Relaxed point defects in ZnBeTe2 (P-4m2)

Each is one defect in a periodic cell, named by the atoms that it adds and removes. Nearby atoms may have rearranged, and its site needn't be the most stable one. Unless it was free, the lattice is the bulk crystal's, which may come from another functional.

One Te vacancy (Be12Te23Zn12, charge +2), relaxed in r2SCAN+rVV10:
47
Lattice="-4.1325 -8.265 -5.8986 4.1325 -8.265 5.8986 -8.265 4.1325 5.8986" pbc="T T T"
Be -6.7 -6.206 -2.638
Te -2.132 -12.407 -1.639
Te -6.181 -8.27 -1.602
Te -2.071 -8.276 -1.592
Te -6.18 -4.136 -1.604
Te -2.077 -4.123 -1.591
Zn 0.023 -8.283 0.034
Zn -4.131 -8.224 0.026
Zn -8.241 -4.17 0.044
Zn -4.133 -4.173 0.033
Zn 0.015 -4.11 0.028
Te -0.025 -10.387 1.623
Te -4.151 -10.316 1.571
Te -8.242 -6.222 1.605
Te -4.117 -6.2 1.614
Te -0.008 -6.196 1.581
Te -8.181 -2.069 1.578
Te -4.122 -2.081 1.583
Te -0.002 -2.007 1.622
Be -6.212 -10.325 2.911
Be -2.125 -10.333 2.937
Be -10.301 -6.186 2.918
Be -2.097 -2.072 2.94
Be -6.17 -6.19 2.954
Be -2.053 -6.198 2.957
Be -6.14 -2.073 2.979
Be -9.817 -2.067 3.284
Te -6.135 -12.376 4.283
Te -6.141 -8.286 4.288
Te -2.071 -8.277 4.287
Te 2.002 -8.258 4.255
Te -6.201 -4.142 4.316
Te -2.076 -4.128 4.29
Te -6.202 0.009 4.309
Zn -8.276 -7.876 5.575
Zn -8.274 3.739 5.569
Zn -0.03 -8.309 5.895
Zn -4.1 -8.24 5.921
Zn -4.131 -4.136 5.896
Zn -0.038 -4.094 5.893
Zn -4.139 -0.012 5.903
Te -0.061 -6.203 7.435
Te -4.141 -6.19 7.496
Te -4.13 -2.073 7.481
Be -6.191 -6.217 8.814
Be -2.089 -6.209 8.84
Be -6.19 -2.067 8.79

One Te vacancy (Be12Te23Zn12, charge -2), relaxed in r2SCAN+rVV10:
47
Lattice="-4.1325 -8.265 -5.8986 4.1325 -8.265 5.8986 -8.265 4.1325 5.8986" pbc="T T T"
Be -6.393 -6.05 -3.024
Be -2.108 -10.482 -2.938
Te -2.136 -4.222 -1.789
Te -2.048 -8.315 -1.659
Te -6.233 -8.161 -1.686
Te -6.263 -4.046 -1.625
Te -1.93 -12.465 -1.55
Zn -4.059 -12.348 -0.134
Zn -4.151 -8.232 -0.083
Zn -4.137 -4.117 -0.094
Zn -0.074 -4.091 -0.095
Zn -0.018 -8.388 0.041
Zn -8.287 -4.104 -0.041
Zn -11.319 -3.569 0.882
Te -0.043 -10.554 1.489
Te -4.15 -10.293 1.515
Te -4.155 -6.167 1.524
Te -0.011 -6.182 1.514
Te -8.149 -2.005 1.51
Te -4.102 -2.017 1.493
Te 0.026 -1.923 1.5
Te -8.281 -6.179 1.561
Zn -0.312 -14.131 1.831
Be -10.273 -2.267 2.665
Be -2.041 -10.26 2.856
Be -6.181 -10.217 2.929
Be 1.923 -10.244 2.901
Be -6.197 -6.248 2.95
Be -2.068 -6.146 2.869
Be -6.135 -2.054 2.902
Be -2.044 -1.974 2.865
Be 2.032 -6.203 2.966
Te -2.069 -8.199 4.227
Te -2.051 -4.055 4.21
Te -6.225 0.038 4.245
Te -6.267 -12.303 4.299
Te 2.177 -8.25 4.321
Te -6.35 -8.248 4.333
Te -6.214 -4.123 4.269
Zn -4.207 -8.193 5.752
Zn 0.056 -8.18 5.774
Zn -4.111 -4.1 5.843
Zn -4.146 0.025 5.855
Te -4.212 -6.166 7.441
Te -0.145 -6.124 7.426
Te -4.14 -2.04 7.444
Be -2.171 -6.134 8.817

One Te vacancy (Be12Te23Zn12, charge +1, atomic moments summing to 0.4 μB), relaxed in r2SCAN+rVV10:
47
Lattice="-4.1325 -8.265 -5.8986 4.1325 -8.265 5.8986 -8.265 4.1325 5.8986" pbc="T T T"
Be -6.635 -6.204 -2.717
Te -2.07 -12.419 -1.622
Te -6.182 -8.264 -1.619
Te -2.072 -8.276 -1.608
Te -6.187 -4.139 -1.623
Te -2.073 -4.127 -1.596
Zn -0.019 -16.307 -0.013
Zn -0.018 -12.611 -0.011
Zn 0.014 -8.326 0.019
Zn -4.13 -8.23 0.011
Zn -8.273 -4.162 -0.005
Zn -4.14 -4.18 0.022
Zn 0.017 -4.066 0.026
Te -0.001 -10.473 1.557
Te -4.135 -10.327 1.555
Te -8.251 -6.21 1.587
Te -4.141 -6.211 1.619
Te -0.009 -6.2 1.555
Te -8.184 -2.062 1.554
Te -4.116 -2.078 1.567
Te 0.011 -1.918 1.562
Be -6.182 -10.328 2.928
Be -2.075 -10.34 2.899
Be -10.316 -6.203 2.917
Be -2.052 -6.202 2.938
Be -2.056 -2.065 2.908
Be -6.208 -6.213 2.975
Be -6.144 -2.073 2.962
Be -9.868 -2.068 3.224
Te -6.204 -12.367 4.305
Te -6.207 -8.302 4.316
Te -2.056 -8.283 4.267
Te 2.057 -8.254 4.282
Te -6.2 -4.142 4.308
Te -2.067 -4.123 4.269
Te -6.2 0.006 4.304
Zn -0.006 -4.1 5.85
Zn -0.006 -8.291 5.872
Zn -4.118 -8.234 5.87
Zn -4.123 -4.127 5.89
Zn -4.135 -0.017 5.9
Te -0.085 -6.187 7.437
Te -4.149 -6.195 7.481
Te -4.126 -2.073 7.485
Be -6.202 -6.205 8.819
Be -6.214 -2.073 8.811
Be -2.118 -6.193 8.86

One Te vacancy (Be12Te23Zn12, charge -1, atomic moments summing to 0.5 μB), loosely relaxed in r2SCAN+rVV10:
47
Lattice="-4.1325 -8.265 -5.8986 4.1325 -8.265 5.8986 -8.265 4.1325 5.8986" pbc="T T T"
Zn -3.703 -7.595 -5.257
Be -6.33 -6.064 -3.105
Be -2.059 -10.451 -2.919
Te -2.069 -8.294 -1.676
Te -6.176 -8.158 -1.741
Te -2.096 -4.218 -1.713
Te -6.216 -4.1 -1.659
Te -1.932 -12.482 -1.486
Zn -8.232 -8.247 -0.064
Zn -4.143 -8.248 -0.066
Zn -4.137 -4.141 -0.061
Zn -8.271 -4.161 -0.048
Zn -0.405 -13.436 1.139
Te 0.001 -10.561 1.543
Te -4.141 -10.31 1.535
Te -8.198 -2.054 1.495
Te -4.127 -2.049 1.518
Te 0.049 -1.94 1.536
Te -8.257 -6.209 1.572
Te -4.143 -6.198 1.55
Te 0.021 -6.231 1.557
Be -10.28 -2.179 2.734
Be -2.045 -10.287 2.884
Be -2.056 -6.177 2.891
Be -6.171 -2.075 2.923
Be -2.038 -2.01 2.863
Be -6.169 -10.257 2.962
Be 2.026 -10.293 2.967
Be -6.195 -6.277 2.97
Be 2.084 -6.216 2.992
Te -2.054 -8.232 4.25
Te -2.062 -4.079 4.222
Te -6.195 -4.15 4.272
Te -6.208 0.011 4.266
Te -6.256 -12.317 4.353
Te -6.337 -8.279 4.37
Te 2.214 -8.238 4.407
Zn -4.188 -8.224 5.787
Zn 0.046 -8.215 5.818
Zn 0.027 -4.091 5.789
Zn -8.266 -4.248 5.881
Zn -4.11 -4.109 5.872
Zn -8.294 0.018 5.855
Te -0.129 -6.136 7.434
Te -4.176 -6.182 7.469
Te -4.108 -2.042 7.452
Be -2.154 -6.144 8.868

One Te vacancy (Be12Te23Zn12, charge -3, atomic moments summing to 0.5 μB), loosely relaxed in r2SCAN+rVV10:
47
Lattice="-4.1325 -8.265 -5.8986 4.1325 -8.265 5.8986 -8.265 4.1325 5.8986" pbc="T T T"
Zn -4.342 -6.018 -3.846
Be -6.336 -6.054 -3.003
Be -2.113 -10.447 -2.923
Te -2.043 -8.285 -1.657
Te -6.246 -8.18 -1.663
Te -2.059 -4.14 -1.69
Te -1.912 -12.443 -1.553
Te -6.269 -4.037 -1.598
Zn -4.04 -12.364 -0.131
Zn -4.14 -8.233 -0.102
Zn -4.121 -4.1 -0.108
Zn -0.03 -8.395 0.046
Zn -8.312 -4.08 -0.038
Zn -0.061 -4.019 -0.008
Zn -11.648 -3.438 0.548
Te -0.019 -10.544 1.508
Te -4.127 -10.295 1.5
Te -4.143 -6.165 1.514
Te 0.007 -6.186 1.52
Te -8.234 -2.005 1.54
Te -4.118 -2.017 1.507
Te 0.037 -1.896 1.53
Te -8.294 -6.175 1.551
Be -10.394 -2.186 2.706
Be -6.164 -10.253 2.899
Be -2.023 -10.276 2.866
Be 1.954 -10.246 2.931
Be -6.2 -6.261 2.922
Be -2.055 -6.155 2.869
Be -6.179 -2.05 2.894
Be -2.036 -1.984 2.869
Be 2.04 -6.193 2.979
Te -6.212 -12.366 4.206
Te -2.057 -8.207 4.237
Te -2.049 -4.068 4.22
Te -6.34 -8.27 4.3
Te 2.207 -8.236 4.323
Te -6.227 -4.134 4.251
Te -6.238 0.03 4.254
Zn -4.214 -8.23 5.752
Zn 0.09 -8.187 5.77
Zn -4.126 -4.111 5.827
Zn -4.159 0.014 5.855
Te -4.207 -6.183 7.419
Te -0.094 -6.144 7.417
Te -4.144 -2.055 7.437
Be -2.134 -6.175 8.757

One interstitial Te atom (Be12Te25Zn12, charge -2), loosely relaxed in r2SCAN+rVV10:
49
Lattice="-4.1325 -8.265 -5.8986 4.1325 -8.265 5.8986 -8.265 4.1325 5.8986" pbc="T T T"
Be -2.682 -6.269 -3.021
Be -6.728 -6.083 -2.707
Te -2.14 -4.192 -1.71
Te -2.071 -12.418 -1.631
Te -2.121 -8.244 -1.617
Te -6.23 -8.242 -1.543
Te -6.405 -4.016 -1.448
Zn -4.166 -4.124 -0.064
Zn -4.128 -8.251 0.008
Zn -0.036 -12.542 0.052
Zn -8.19 -8.123 0.133
Zn -8.039 -3.852 0.526
Te -10.313 -2.765 0.709
Te -4.152 -10.344 1.531
Te -0.078 -10.347 1.523
Te -0.006 -6.191 1.537
Te 0.101 -2.082 1.507
Te -4.115 -6.181 1.589
Te -3.857 -2.079 1.569
Te -0.755 -14.354 1.81
Te -8.159 -6.13 1.753
Te -7.561 -1.776 1.958
Be -6.234 -10.453 2.86
Be 1.985 -10.363 2.871
Be -2.121 -10.325 2.927
Be -2.04 -6.187 2.92
Be -1.877 -2.034 2.93
Be -10.307 -6.193 2.95
Be -6.111 -6.217 3.052
Be -5.643 -1.946 3.187
Te -6.148 -12.663 3.787
Te -2.023 -8.264 4.247
Te 2.151 -8.295 4.212
Te -6.183 -8.338 4.286
Te -2.025 -4.118 4.29
Te -6.101 -4.116 4.361
Te -6.054 0.118 4.424
Zn 0.114 -8.347 5.794
Zn -8.278 -4.119 5.834
Zn -8.285 -0.026 5.774
Zn -4.079 -8.476 5.884
Zn 0.022 -4.195 5.899
Zn -4.073 -4.155 5.957
Te -4.303 -6.311 7.343
Te -0.183 -6.337 7.364
Te -4.164 -2.028 7.45
Be -2.251 -6.403 8.568
Be -6.205 -2.076 8.804
Zn -3.918 -4.204 11.57

One interstitial Te atom (Be12Te25Zn12, charge -1, atomic moments summing to 0.6 μB), loosely relaxed in r2SCAN+rVV10:
49
Lattice="-4.1325 -8.265 -5.8986 4.1325 -8.265 5.8986 -8.265 4.1325 5.8986" pbc="T T T"
Be -2.619 -6.258 -2.813
Be -6.631 -6.215 -2.813
Te -2.071 -12.428 -1.6
Te -2.122 -4.162 -1.624
Te -6.298 -4.141 -1.603
Te -6.249 -8.271 -1.512
Te -2.141 -8.288 -1.527
Zn -8.383 -4.23 -0.06
Zn -0.022 -12.471 0.04
Zn -0.012 -8.24 -0.013
Zn -4.181 -4.084 -0.01
Zn -0.033 -4.104 -0.03
Zn -4.179 -8.262 0.071
Zn -8.292 -8.241 0.096
Te -9.982 -2.474 0.979
Te -7.1 -1.919 1.269
Te -4.173 -10.367 1.577
Te -0.046 -10.336 1.556
Te -8.233 -6.167 1.648
Te -4.128 -6.158 1.584
Te 0.031 -6.167 1.553
Te -3.801 -2.063 1.641
Te 0.132 -2.016 1.563
Te -0.598 -14.424 1.734
Be -6.236 -10.413 2.907
Be -2.109 -10.337 2.913
Be 1.989 -10.347 2.938
Be -6.17 -6.186 2.949
Be -2.02 -6.151 2.872
Be -10.294 -6.207 2.984
Be 2.066 -6.242 2.959
Be -1.824 -2.041 3
Be -5.785 -2.011 3.159
Te -6.265 -12.601 4.01
Te -2.017 -8.208 4.15
Te -6.239 -8.277 4.234
Te 2.129 -8.295 4.309
Te -6.182 -4.135 4.321
Te -2.037 -4.133 4.301
Te -6.179 0.037 4.367
Zn -4.108 -8.292 5.778
Zn 0.02 -8.346 5.827
Zn -8.082 -12.243 5.94
Zn -4.131 -4.185 5.903
Zn 0.003 -4.187 5.907
Te -4.291 -6.3 7.411
Te -0.201 -6.297 7.412
Te -4.165 -2.105 7.476
Be -2.243 -6.353 8.681

One interstitial Zn atom (Be12Te24Zn13, charge +2), loosely relaxed in r2SCAN+rVV10:
49
Lattice="-4.1325 -8.265 -5.8986 4.1325 -8.265 5.8986 -8.265 4.1325 5.8986" pbc="T T T"
Be -6.26 -6.147 -2.961
Zn -4.125 -8.261 -2.939
Te -2.094 -12.403 -1.597
Te -6.206 -4.125 -1.6
Te -2.094 -4.133 -1.604
Te -6.3 -8.268 -1.542
Te -1.959 -8.258 -1.521
Zn -8.259 -4.12 -0.004
Zn -4.156 -4.137 -0.002
Zn -4.138 -8.261 0.08
Te -0.008 -14.378 1.515
Te -0.007 -2.151 1.519
Te 0.005 -10.354 1.638
Te -4.135 -10.35 1.587
Te -8.253 -6.169 1.608
Te -4.135 -6.178 1.589
Te 0.005 -6.177 1.638
Te -8.249 -2.063 1.583
Te -4.145 -2.075 1.569
Be -6.187 -10.335 2.948
Be -6.186 -2.083 2.932
Be -2.132 -2.124 2.944
Be -10.277 -2.028 2.935
Be -2.089 -10.325 2.96
Be -10.292 -6.235 2.953
Be -6.179 -6.209 2.953
Be -2.089 -6.208 2.963
Te -6.173 -12.395 4.294
Te -6.15 -8.27 4.28
Te -2.067 -8.266 4.295
Te 2.03 -8.275 4.299
Te -6.188 -4.136 4.289
Te -2.078 -4.145 4.304
Te -6.165 0.001 4.254
Zn -8.238 -8.055 5.732
Zn -8.249 -0.203 5.736
Zn -4.11 -8.255 5.912
Zn -0.025 -8.27 5.899
Zn -4.132 -4.152 5.9
Zn -0.026 -4.137 5.902
Zn -8.049 -4.135 6.064
Zn -4.325 -0.006 6.061
Te -4.125 -6.201 7.493
Te -0.015 -6.199 7.47
Te -4.128 -2.101 7.514
Be -2.062 -6.174 8.83
Be -6.163 -6.203 8.851
Be -6.175 -2.078 8.87
Zn -4.134 -4.131 11.694

Zn in place of one Te atom (Be12Te23Zn13, charge -4), loosely relaxed in r2SCAN+rVV10:
48
Lattice="-4.1325 -8.265 -5.8986 4.1325 -8.265 5.8986 -8.265 4.1325 5.8986" pbc="T T T"
Zn -4.104 -6.123 -3.695
Be -6.18 -6.173 -3.059
Be -2.109 -10.353 -2.937
Te -2.009 -12.426 -1.634
Te -6.254 -8.259 -1.603
Te -1.973 -8.279 -1.585
Te -6.241 -4.132 -1.618
Te -2.01 -4.138 -1.596
Zn -4.113 -8.267 -0.105
Zn -4.124 -4.135 -0.099
Zn -8.306 -4.097 -0.047
Zn -0.005 -8.303 0.098
Zn -0.023 -3.952 0.062
Zn 0.012 -15.691 0.229
Zn -0.05 -13.071 0.278
Te 0.012 -10.411 1.533
Te -4.116 -10.343 1.518
Te -4.126 -6.198 1.532
Te -8.28 -6.197 1.565
Te 0.006 -6.137 1.574
Te -8.243 -2.064 1.599
Te -4.106 -2.072 1.555
Te 0.013 -1.886 1.589
Be -6.15 -10.369 2.94
Be -2.016 -10.343 2.893
Be 1.995 -10.332 2.935
Be -6.194 -6.255 2.918
Be -2.058 -6.204 2.911
Be -10.326 -2.078 2.91
Be -6.178 -2.067 2.919
Be -2.01 -2.045 2.924
Be 2.01 -6.226 2.977
Te -6.259 -12.43 4.277
Te -6.259 -8.29 4.254
Te -2.065 -8.281 4.26
Te 2.126 -8.292 4.278
Te -6.213 -4.148 4.285
Te -2.06 -4.138 4.281
Te -6.199 0.008 4.3
Zn -4.191 -8.309 5.826
Zn 0.064 -8.258 5.818
Zn 0.074 -4.177 5.839
Zn -4.137 -4.168 5.883
Zn -4.121 -0.059 5.924
Te -0.032 -6.227 7.45
Te -4.17 -6.241 7.456
Te -4.154 -2.126 7.511
Be -2.06 -6.193 8.799

Zn in place of one Te atom (Be12Te23Zn13, charge -3, atomic moments summing to 0.5 μB), relaxed in r2SCAN+rVV10:
48
Lattice="-4.1325 -8.265 -5.8986 4.1325 -8.265 5.8986 -8.265 4.1325 5.8986" pbc="T T T"
Zn -4.101 -6.184 -3.721
Be -6.189 -6.168 -3.036
Be -2.094 -10.316 -2.945
Te -2.035 -12.408 -1.642
Te -1.987 -8.265 -1.566
Te -6.242 -8.241 -1.604
Te -6.251 -4.125 -1.594
Te -2.001 -4.129 -1.564
Zn -4.127 -8.259 -0.082
Zn -4.133 -4.12 -0.077
Zn -8.311 -4.08 -0.024
Zn 0.01 -15.717 0.123
Zn -0.052 -13.168 0.137
Zn -0.001 -8.413 0.094
Zn -0.004 -3.983 0.087
Te 0.01 -10.552 1.547
Te -4.114 -10.336 1.526
Te -4.133 -6.192 1.542
Te -8.272 -6.183 1.57
Te -0.001 -6.201 1.555
Te -4.104 -2.059 1.565
Te -8.234 -2.046 1.608
Te 0.03 -1.845 1.552
Be -6.149 -10.353 2.931
Be -2.024 -10.364 2.907
Be -6.189 -6.234 2.927
Be -2.059 -6.2 2.911
Be -10.308 -2.067 2.934
Be -6.174 -2.063 2.931
Be -2.003 -2.022 2.913
Be 2.012 -10.349 2.953
Be 2.014 -6.222 2.956
Te -6.244 -12.404 4.279
Te -6.244 -8.287 4.266
Te -2.061 -8.276 4.259
Te 2.095 -8.278 4.28
Te -6.208 -4.151 4.298
Te -2.053 -4.117 4.263
Te -6.212 0.011 4.305
Zn -4.174 -8.294 5.836
Zn 0.038 -8.242 5.846
Zn 0.05 -4.166 5.843
Zn -4.125 -4.154 5.881
Zn -4.132 -0.027 5.904
Te -4.166 -6.226 7.467
Te -0.039 -6.204 7.469
Te -4.145 -2.095 7.497
Be -2.078 -6.183 8.816

Be in place of one Te atom (Be13Te23Zn12, charge +2), relaxed in r2SCAN+rVV10:
48
Lattice="-4.1325 -8.265 -5.8986 4.1325 -8.265 5.8986 -8.265 4.1325 5.8986" pbc="T T T"
Be -6.144 -6.237 -2.959
Be -2.104 -6.248 -2.932
Be -4.144 -5.127 -2.8
Te -2.127 -12.436 -1.639
Te -6.2 -8.254 -1.623
Te -2.119 -8.287 -1.617
Te -6.201 -4.13 -1.601
Te -2.072 -4.144 -1.617
Zn -4.163 -8.289 -0.003
Zn -8.346 -4.181 0.098
Zn -4.138 -4.128 0.08
Te -0.009 -10.403 1.595
Te -4.138 -10.349 1.569
Te -8.271 -6.254 1.598
Te -0.026 -6.253 1.589
Te -4.143 -6.229 1.581
Te -8.348 -2.079 1.588
Te -4.185 -2.056 1.601
Te -0.032 -2.015 1.612
Be -6.205 -10.337 2.89
Be -2.099 -10.314 2.929
Be -10.333 -6.21 2.934
Be -6.197 -6.217 2.94
Be -2.089 -6.204 2.95
Be -6.26 -2.104 2.954
Be -2.125 -2.065 2.955
Te -6.117 -12.407 4.235
Te -6.17 -8.311 4.279
Te -2.074 -8.276 4.288
Te 2.022 -8.286 4.25
Te -6.226 -4.168 4.29
Te -2.078 -4.135 4.282
Te -6.229 -0.016 4.273
Zn -8.284 -8.051 5.66
Zn -4.124 -8.285 5.897
Zn -0.025 -8.282 5.89
Zn -8.292 -4.15 5.85
Zn -4.147 -4.147 5.869
Zn -0.034 -4.146 5.892
Zn -4.152 -0.025 5.864
Zn -8.169 -0.019 5.998
Te -4.094 -6.211 7.46
Te 0.095 -6.214 7.455
Te -4.132 -2.084 7.457
Be -6.16 -6.209 8.783
Be -2.004 -6.237 8.8
Be -6.187 -2.091 8.787
Zn -4.111 -4.487 11.485

Be in place of one Te atom (Be13Te23Zn12, charge +4), loosely relaxed in r2SCAN+rVV10:
48
Lattice="-4.1325 -8.265 -5.8986 4.1325 -8.265 5.8986 -8.265 4.1325 5.8986" pbc="T T T"
Be -6.751 -6.217 -2.717
Te -2.157 -12.419 -1.683
Te -6.269 -8.283 -1.674
Te -6.23 -4.141 -1.7
Te -2.088 -8.219 -1.648
Te -2.065 -4.165 -1.63
Be -3.03 -6.19 -0.643
Zn -8.304 -4.147 -0.054
Zn -4.31 -8.332 -0.009
Zn -4.289 -4.055 0.008
Te -8.175 -2.041 1.443
Te -4.164 -10.351 1.523
Te -0.064 -10.391 1.543
Te -8.315 -6.195 1.515
Te -4.102 -6.197 1.55
Te 0.015 -6.203 1.543
Te -4.145 -2.045 1.549
Te -0.058 -2.004 1.555
Be -6.251 -10.324 2.829
Be -10.38 -6.328 2.768
Be -2.133 -10.307 2.872
Be -6.345 -6.194 2.926
Be -1.977 -6.198 2.939
Be -6.188 -2.062 2.908
Be -2.119 -2.107 2.895
Be -9.762 -2.06 3.134
Te -6.168 -12.355 4.202
Te -6.152 -8.281 4.189
Te -2.097 -8.269 4.216
Te 1.972 -8.248 4.221
Te -6.219 -4.14 4.222
Te -2.119 -4.142 4.237
Te -6.24 0.012 4.227
Zn -8.279 -7.914 5.51
Zn -0.078 -8.284 5.833
Zn -4.123 -8.179 5.824
Zn -4.174 -4.133 5.836
Zn -0.078 -4.121 5.828
Zn -4.227 -0.018 5.848
Zn -8.19 -4.143 5.904
Zn -8.179 0.006 5.925
Te -4.185 -6.18 7.442
Te -0.115 -6.198 7.384
Te -4.155 -2.068 7.405
Be -6.253 -6.075 8.666
Be -6.173 -2.073 8.749
Be -2.135 -6.193 8.79
Zn -4.155 -4.487 11.417

Be in place of one Te atom (Be13Te23Zn12, charge -4), loosely relaxed in r2SCAN+rVV10:
48
Lattice="-4.1325 -8.265 -5.8986 4.1325 -8.265 5.8986 -8.265 4.1325 5.8986" pbc="T T T"
Be -4.095 -6.21 -3.846
Be -6.025 -6.153 -3.181
Be -2.199 -6.199 -3.105
Be -2.104 -10.37 -2.935
Te -6.206 -8.237 -1.651
Te -1.981 -12.416 -1.588
Te -2.008 -8.259 -1.626
Te -6.234 -4.12 -1.629
Te -2.02 -4.143 -1.62
Zn -4.062 -12.424 -0.058
Zn -4.112 -8.276 -0.103
Zn -8.304 -4.087 -0.06
Zn -4.123 -4.117 -0.107
Zn -0.036 -8.337 0.049
Zn -0.037 -4.049 0.047
Zn -0.002 -15.805 0.408
Zn -0.056 -13.112 0.441
Te -4.127 -10.329 1.541
Te -4.129 -6.193 1.522
Te 0.007 -10.398 1.57
Te -8.272 -6.197 1.553
Te 0.009 -6.194 1.579
Te -8.266 -2.051 1.587
Te -4.11 -2.062 1.552
Te 0.025 -1.989 1.572
Be -2.021 -10.326 2.914
Be -6.187 -6.251 2.915
Be -2.064 -6.198 2.913
Be -6.191 -2.06 2.906
Be -2.003 -2.051 2.917
Be -6.169 -10.35 2.962
Be 2.001 -10.302 2.969
Be 2.029 -6.216 2.997
Te -6.279 -12.41 4.302
Te -6.286 -8.273 4.289
Te -2.076 -8.254 4.28
Te 2.148 -8.265 4.322
Te -6.21 -4.145 4.281
Te -2.062 -4.127 4.28
Te -6.208 0.003 4.296
Zn -4.202 -8.288 5.832
Zn 0.059 -8.235 5.83
Zn -4.137 -4.155 5.89
Zn -4.084 -0.041 5.869
Te -4.163 -6.225 7.474
Te -0.007 -6.201 7.46
Te -4.151 -2.09 7.497
Be -2.052 -6.167 8.816

Be in place of one Te atom (Be13Te23Zn12, charge +3, atomic moments summing to 0.4 μB), relaxed in r2SCAN+rVV10:
48
Lattice="-4.1325 -8.265 -5.8986 4.1325 -8.265 5.8986 -8.265 4.1325 5.8986" pbc="T T T"
Be -6.607 -6.192 -2.72
Te -2.134 -12.409 -1.677
Te -6.239 -8.274 -1.641
Te -2.004 -8.29 -1.555
Te -6.232 -4.104 -1.638
Te -1.997 -4.107 -1.546
Be -3.6 -6.193 -1.275
Zn -4.191 -8.368 -0.041
Zn -8.315 -4.133 0.008
Zn -4.186 -3.999 -0.032
Te -4.101 -6.187 1.43
Te -4.159 -10.362 1.528
Te -8.304 -6.204 1.536
Te -8.332 -2.041 1.54
Te -0.017 -10.429 1.591
Te 0.032 -6.212 1.551
Te -4.197 -2.027 1.566
Te -0.032 -1.978 1.605
Be -6.238 -10.327 2.847
Be -6.24 -6.184 2.836
Be -2.117 -10.313 2.882
Be -10.352 -6.218 2.866
Be -2.022 -6.205 2.875
Be -6.266 -2.061 2.924
Be -2.134 -2.082 2.895
Be -10.119 -2.062 3.125
Te -6.163 -12.368 4.218
Te -6.142 -8.259 4.168
Te -2.105 -8.263 4.225
Te 1.994 -8.274 4.226
Te -6.207 -4.153 4.215
Te -2.104 -4.146 4.217
Te -6.22 0.019 4.242
Zn -8.256 -7.864 5.497
Zn -0.062 -8.273 5.831
Zn -4.157 -4.144 5.828
Zn -0.062 -4.13 5.82
Zn -4.147 -8.229 5.853
Zn -8.149 -4.182 5.944
Zn -4.2 -0.021 5.874
Zn -8.152 0.035 5.962
Te -4.152 -6.19 7.443
Te -0.039 -6.197 7.4
Te -4.144 -2.086 7.421
Be -6.203 -6.195 8.754
Be -2.09 -6.196 8.78
Be -6.17 -2.079 8.771
Zn -4.146 -4.5 11.448

Be in place of one Te atom (Be13Te23Zn12, charge -3, atomic moments summing to 0.5 μB), loosely relaxed in r2SCAN+rVV10:
48
Lattice="-4.1325 -8.265 -5.8986 4.1325 -8.265 5.8986 -8.265 4.1325 5.8986" pbc="T T T"
Be -4.105 -6.234 -3.873
Be -2.186 -6.24 -3.052
Be -6.05 -6.106 -3.114
Be -2.093 -10.333 -2.946
Te -2.048 -12.418 -1.619
Te -2.021 -8.273 -1.589
Te -6.204 -8.203 -1.646
Te -2.031 -4.159 -1.599
Te -6.228 -4.111 -1.603
Zn -4.134 -8.262 -0.073
Zn -4.128 -4.107 -0.067
Zn -8.216 -8.291 -0.019
Zn -8.282 -4.086 -0.023
Zn -0.024 -8.4 0.061
Zn -0.025 -4.006 0.05
Zn 0.12 -15.762 0.208
Zn -0.192 -13.193 0.267
Te -4.116 -10.326 1.547
Te 0.027 -1.879 1.546
Te 0.014 -10.524 1.552
Te -8.268 -6.195 1.568
Te -4.136 -6.19 1.553
Te 0.001 -6.204 1.551
Te -8.264 -2.053 1.611
Te -4.113 -2.047 1.569
Be -6.156 -10.332 2.949
Be -2.015 -10.342 2.918
Be -6.195 -6.248 2.946
Be -2.058 -6.193 2.914
Be -6.192 -2.062 2.93
Be -2.007 -2.009 2.915
Be 2.021 -10.341 2.969
Be 2.022 -6.227 2.963
Te -6.226 -12.397 4.285
Te -6.29 -8.289 4.317
Te -2.061 -8.258 4.272
Te 2.136 -8.269 4.311
Te -6.209 -4.151 4.301
Te -2.057 -4.107 4.264
Te -6.201 0.007 4.312
Zn -4.182 -8.301 5.838
Zn 0.05 -8.231 5.845
Zn -4.126 -4.152 5.888
Zn 0.027 -4.159 5.861
Te -4.153 -6.226 7.472
Te -0.007 -6.195 7.479
Te -4.139 -2.087 7.491
Be -2.061 -6.185 8.822
